Relaxed surfaces of SnMg6Pd3 (P-3m1)

Miller indices refer to the conventional cell with roughly a = 4.5 Å, c = 11.1 Å. A slab's termination, or an adsorbate's site, needn't be the most stable one. Unless it was free, the lattice is the bulk crystal's, which may come from another functional.

A (0001) slab (6 Mg, 3 Pd and 1 Sn atoms), relaxed in r2SCAN with the first 4 atoms held:
10
Lattice="4.5385 0 0 -2.2693 3.9305 0 0 0 23.7842" pbc="T T F"
Pd 0 0 9.84
Mg 0 2.62 10.847
Pd 2.269 1.31 11.528
Mg 0 0 12.52
Mg 0 0 7.219
Pd 0 2.62 8.2
Mg 2.269 1.31 8.859
Mg 2.269 1.31 14.228
Sn 0 0 15.525
Mg 0 2.62 16.326

A (01-11) slab (36 Mg, 18 Pd and 6 Sn atoms), relaxed in r2SCAN:
60
Lattice="9.077 0 0 -2.2693 11.8701 0 0 0 25.4462" pbc="T T F"
Pd 0.002 5.345 7.65
Mg -0.007 2.794 8.134
Mg 6.782 6.642 8.184
Mg 2.3 6.651 8.171
Mg 0.005 10.179 8.206
Mg 4.535 10.16 8.185
Mg 4.542 2.852 8.29
Sn 2.274 11.815 8.67
Sn 6.801 11.809 8.681
Pd 2.239 4.098 9.075
Pd 6.836 4.096 9.083
Pd 0.005 7.72 9.149
Pd 4.541 7.736 9.218
Mg 2.264 1.433 9.776
Mg 6.808 1.43 9.786
Mg 4.541 5.201 10.037
Mg 2.25 9.118 9.979
Mg 6.833 9.111 9.966
Mg -0.002 5.194 10.165
Pd 2.297 6.575 10.915
Pd 6.783 6.576 10.934
Mg 2.274 11.644 11.688
Mg 6.807 11.636 11.707
Mg 2.297 4.017 11.807
Mg 6.775 4.02 11.82
Mg 0.004 7.96 11.776
Mg 4.539 7.967 11.816
Sn 2.267 1.303 12.719
Sn 6.81 1.3 12.727
Pd -0.01 5.396 12.744
Pd 4.537 5.395 12.713
Pd 2.271 9.078 12.734
Pd 6.817 9.077 12.702
Mg 2.269 6.506 13.63
Mg 0.033 10.453 13.626
Mg 4.511 10.456 13.639
Mg 0 2.837 13.739
Mg 6.804 6.513 13.67
Mg 4.534 2.829 13.759
Pd 0.025 7.897 14.512
Pd 4.511 7.898 14.531
Mg 6.81 9.279 15.282
Mg 2.267 9.273 15.409
Mg -0.025 5.362 15.48
Mg 4.558 5.355 15.467
Mg 2.269 1.173 15.66
Mg 6.813 1.17 15.67
Pd 2.267 6.737 16.229
Pd 6.802 6.753 16.297
Pd -0.028 10.377 16.363
Pd 4.569 10.375 16.372
Sn 0.006 2.664 16.765
Sn 4.534 2.658 16.777
Mg 6.802 4.294 17.24
Mg 2.266 11.621 17.157
Mg 2.273 4.313 17.261
Mg 0.026 7.831 17.263
Mg 4.508 7.822 17.276
Mg 6.815 11.679 17.312
Pd 6.806 9.128 17.796

A (10-10) slab (18 Mg, 9 Pd and 3 Sn atoms), relaxed in r2SCAN:
30
Lattice="4.5385 0 0 0 11.2004 0 0 0 24.8013" pbc="T T F"
Mg 0 9.944 7.244
Mg 0 4.738 7.359
Pd 0 7.32 7.417
Sn 2.269 0.071 8.168
Mg 2.269 8.261 8.418
Pd 2.269 5.58 8.539
Mg 2.269 2.911 8.634
Mg 0 1.111 9.696
Pd 0 3.874 9.809
Mg 0 6.629 9.87
Mg 2.269 10.073 10.929
Mg 2.269 4.637 11.113
Pd 2.269 7.338 11.111
Sn 0 0 12.401
Mg 0 2.879 12.359
Pd 0 5.6 12.401
Mg 0 8.322 12.442
Pd 2.269 3.862 13.691
Mg 2.269 6.564 13.688
Mg 2.269 1.127 13.872
Mg 0 4.571 14.932
Pd 0 7.326 14.992
Mg 0 10.09 15.106
Mg 2.269 8.289 16.167
Pd 2.269 5.621 16.262
Mg 2.269 2.939 16.384
Sn 2.269 11.13 16.633
Pd 0 3.881 17.384
Mg 0 6.462 17.442
Mg 0 1.257 17.557

A (11-20) slab (30 Mg, 15 Pd and 5 Sn atoms), relaxed in r2SCAN:
50
Lattice="7.861 0 0 0 11.2004 0 0 0 23.397" pbc="T T F"
Sn 3.93 0 6.747
Mg 6.456 1.269 7.183
Mg 3.979 2.936 7.168
Mg 1.295 4.625 7.243
Mg 6.566 6.576 7.243
Mg 3.882 8.264 7.168
Mg 1.405 9.931 7.183
Pd 6.508 3.925 7.39
Pd 3.93 5.6 7.434
Pd 1.353 7.275 7.39
Sn 0 0 9.32
Mg 2.71 1.108 9.282
Mg 5.151 10.093 9.282
Pd 2.638 3.862 9.412
Pd 5.223 7.338 9.412
Mg 0.062 2.9 9.481
Mg 5.245 4.589 9.541
Pd 0 5.6 9.457
Mg 2.616 6.612 9.541
Mg 7.799 8.3 9.481
Sn 3.93 0 11.699
Mg 6.532 1.162 11.699
Mg 3.86 2.876 11.699
Pd 6.596 3.872 11.699
Mg 1.326 4.615 11.699
Pd 3.93 5.6 11.699
Mg 6.535 6.586 11.699
Pd 1.265 7.328 11.699
Mg 4.001 8.325 11.699
Mg 1.329 10.038 11.699
Mg 0.062 2.9 13.916
Mg 5.245 4.589 13.856
Pd 0 5.6 13.94
Mg 2.616 6.612 13.856
Mg 7.799 8.3 13.916
Pd 2.638 3.862 13.985
Pd 5.223 7.338 13.985
Sn 0 0 14.077
Mg 2.71 1.108 14.115
Mg 5.151 10.093 14.115
Pd 6.508 3.925 16.007
Pd 3.93 5.6 15.963
Pd 1.353 7.275 16.007
Mg 6.456 1.269 16.214
Mg 3.979 2.936 16.229
Mg 1.295 4.625 16.154
Mg 6.566 6.576 16.154
Mg 3.882 8.264 16.229
Mg 1.405 9.931 16.214
Sn 3.93 0 16.65
